Relaxed structures from a DFT study of CHOH adsorbed on Ni(111)

They can include metastable forms and reference structures, such as a clean host or a free molecule. Learned potentials proposed many of the starting structures, and made any amorphous part.

A slab (CH2Ni64O, net moment 38.5 μB), relaxed in rev-vdW-DF2 with the first 32 atoms held:
68
Lattice="9.8909 0 0 -4.9455 8.5658 0 0 0 22.5" pbc="T T F"
Ni 0 0 6
Ni 2.473 0 6
Ni 4.946 0 6
Ni 7.418 0 6
Ni -1.236 2.141 6
Ni 1.236 2.141 6
Ni 3.709 2.141 6
Ni 6.182 2.141 6
Ni -2.473 4.283 6
Ni 0 4.283 6
Ni 2.473 4.283 6
Ni 4.946 4.283 6
Ni -3.709 6.424 6
Ni -1.236 6.424 6
Ni 1.236 6.424 6
Ni 3.709 6.424 6
Ni 0 1.428 8.019
Ni 2.473 1.428 8.019
Ni 4.946 1.428 8.019
Ni 7.418 1.428 8.019
Ni -1.236 3.569 8.019
Ni 1.236 3.569 8.019
Ni 3.709 3.569 8.019
Ni 6.182 3.569 8.019
Ni -2.473 5.71 8.019
Ni 0 5.71 8.019
Ni 2.473 5.71 8.019
Ni 4.946 5.71 8.019
Ni -3.709 7.852 8.019
Ni -1.236 7.852 8.019
Ni 1.236 7.852 8.019
Ni 3.709 7.852 8.019
Ni 1.243 0.72 10.032
Ni 3.714 0.72 10.033
Ni 6.185 0.715 10.03
Ni 8.662 0.715 10.031
Ni 0.013 2.852 10.04
Ni 2.477 2.852 10.021
Ni 4.943 2.851 10.04
Ni 7.423 2.854 10.033
Ni -1.229 4.994 10.025
Ni 1.248 4.992 10.047
Ni 3.705 4.99 10.049
Ni 6.183 4.994 10.026
Ni -2.468 7.137 10.021
Ni 0.004 7.138 10.03
Ni 2.478 7.138 10.031
Ni 4.952 7.138 10.029
Ni 0.008 0.003 12.028
Ni 4.952 0.004 12.028
Ni 7.425 0.006 12.031
Ni -1.227 2.139 12.031
Ni 6.186 2.138 12.031
Ni -2.467 4.283 12.026
Ni -0.032 4.295 12.018
Ni 4.989 4.294 12.02
Ni -3.701 6.428 12.027
Ni -1.232 6.427 12.027
Ni 1.236 6.444 12.025
Ni 3.722 6.444 12.026
Ni -2.465 8.537 12.006
Ni 1.248 2.137 12.109
Ni 3.711 2.139 12.107
Ni 2.479 4.306 12.095
C 2.478 2.816 13.423
H 2.461 3.966 13.736
H 2.501 1.275 14.548
O 2.485 2.251 14.662

A slab (CH2Ni64O, net moment 38.5 μB), relaxed in rev-vdW-DF2 with the first 32 atoms held:
68
Lattice="9.8909 0 0 -4.9455 8.5658 0 0 0 22.5" pbc="T T F"
Ni 0 0 6
Ni 2.473 0 6
Ni 4.946 0 6
Ni 7.418 0 6
Ni -1.236 2.141 6
Ni 1.236 2.141 6
Ni 3.709 2.141 6
Ni 6.182 2.141 6
Ni -2.473 4.283 6
Ni 0 4.283 6
Ni 2.473 4.283 6
Ni 4.946 4.283 6
Ni -3.709 6.424 6
Ni -1.236 6.424 6
Ni 1.236 6.424 6
Ni 3.709 6.424 6
Ni 0 1.428 8.019
Ni 2.473 1.428 8.019
Ni 4.946 1.428 8.019
Ni 7.418 1.428 8.019
Ni -1.236 3.569 8.019
Ni 1.236 3.569 8.019
Ni 3.709 3.569 8.019
Ni 6.182 3.569 8.019
Ni -2.473 5.71 8.019
Ni 0 5.71 8.019
Ni 2.473 5.71 8.019
Ni 4.946 5.71 8.019
Ni -3.709 7.852 8.019
Ni -1.236 7.852 8.019
Ni 1.236 7.852 8.019
Ni 3.709 7.852 8.019
Ni 1.245 0.709 10.03
Ni 3.718 0.713 10.03
Ni 6.19 0.713 10.03
Ni 8.66 0.709 10.026
Ni 0.008 2.854 10.031
Ni 2.484 2.852 10.025
Ni 4.954 2.863 10.037
Ni 7.423 2.853 10.025
Ni -1.23 4.998 10.03
Ni 1.243 4.999 10.025
Ni 3.718 4.996 10.031
Ni 6.186 4.994 10.038
Ni 0.008 7.139 10.029
Ni 2.487 7.133 10.038
Ni 4.951 7.133 10.037
Ni -2.48 7.127 10.059
Ni 0.008 0.038 12.017
Ni 2.498 0.018 12.028
Ni 4.963 0.003 12.029
Ni -1.225 2.14 12.026
Ni 1.252 2.144 12.03
Ni 3.725 2.147 12.026
Ni 6.192 2.148 12.024
Ni -2.427 4.259 12.017
Ni 0.017 4.283 12.03
Ni 2.455 4.266 12.01
Ni -1.2 6.425 12.028
Ni 1.255 6.425 12.026
Ni 2.487 8.561 12.025
Ni 4.952 4.288 12.109
Ni -3.666 6.443 12.104
Ni 3.729 6.417 12.101
C 4.921 5.688 13.423
H 5.931 6.234 13.74
H 3.558 4.957 14.542
O 4.417 5.417 14.66

A slab (CH2Ni64O, net moment 38.3 μB), relaxed in rev-vdW-DF2 with the first 32 atoms held:
68
Lattice="9.8909 0 0 -4.9455 8.5658 0 0 0 22.5" pbc="T T F"
Ni 0 0 6
Ni 2.473 0 6
Ni 4.946 0 6
Ni 7.418 0 6
Ni -1.236 2.141 6
Ni 1.236 2.141 6
Ni 3.709 2.141 6
Ni 6.182 2.141 6
Ni -2.473 4.283 6
Ni 0 4.283 6
Ni 2.473 4.283 6
Ni 4.946 4.283 6
Ni -3.709 6.424 6
Ni -1.236 6.424 6
Ni 1.236 6.424 6
Ni 3.709 6.424 6
Ni 0 1.428 8.019
Ni 2.473 1.428 8.019
Ni 4.946 1.428 8.019
Ni 7.418 1.428 8.019
Ni -1.236 3.569 8.019
Ni 1.236 3.569 8.019
Ni 3.709 3.569 8.019
Ni 6.182 3.569 8.019
Ni -2.473 5.71 8.019
Ni 0 5.71 8.019
Ni 2.473 5.71 8.019
Ni 4.946 5.71 8.019
Ni -3.709 7.852 8.019
Ni -1.236 7.852 8.019
Ni 1.236 7.852 8.019
Ni 3.709 7.852 8.019
Ni 1.236 0.714 10.034
Ni 3.707 0.713 10.026
Ni 6.183 0.709 10.026
Ni 8.66 0.709 10.025
Ni 0.008 2.854 10.027
Ni 2.475 2.864 10.044
Ni 4.945 2.851 10.026
Ni 7.422 2.853 10.031
Ni -1.23 4.997 10.028
Ni 1.248 4.997 10.049
Ni 3.709 4.997 10.031
Ni 6.185 4.998 10.026
Ni -2.473 7.139 10.025
Ni 0.014 7.13 10.05
Ni 2.477 7.131 10.043
Ni 4.94 7.132 10.039
Ni 2.466 0 12.028
Ni 4.933 0.019 12.022
Ni 7.424 0.027 12.011
Ni -1.229 2.137 12.029
Ni 1.242 2.145 12.029
Ni 3.712 2.133 12.026
Ni 6.188 2.138 12.029
Ni -2.467 4.279 12.027
Ni -0.015 4.266 12.014
Ni 4.987 4.259 12.009
Ni -1.261 6.426 12.02
Ni 6.181 6.424 12.024
Ni 4.938 8.552 12.03
Ni 2.504 4.272 12.13
Ni 3.707 6.4 12.124
Ni 1.188 6.462 12.089
C 2.885 5.442 13.546
O 1.705 6.051 14.096
H 3.578 5.173 14.363
H 1.948 6.778 14.709
